Relaxed crystal structures

NaInTe2 (Ibam), no spin, relaxed in r2SCAN:
{"group": "Ibam", "cell": {"a": 8.935, "b": 7.945, "c": 7.244}, "sites": [["Na", "4a", 0, 0, 0.25], ["In", "4b", 0.5, 0, 0.25], ["Te", "8j", 0.1673, 0.6985, 0]]}

KInAl2Te4 (I422), relaxed in r2SCAN:
{"group": "I422", "cell": {"a": 8.579, "c": 6.916}, "sites": [["In", "2a", 0, 0, 0], ["K", "2b", 0, 0, 0.5], ["Al", "4c", 0, 0.5, 0], ["Te", "8j", 0.1655, 0.6655, 0.25]]}
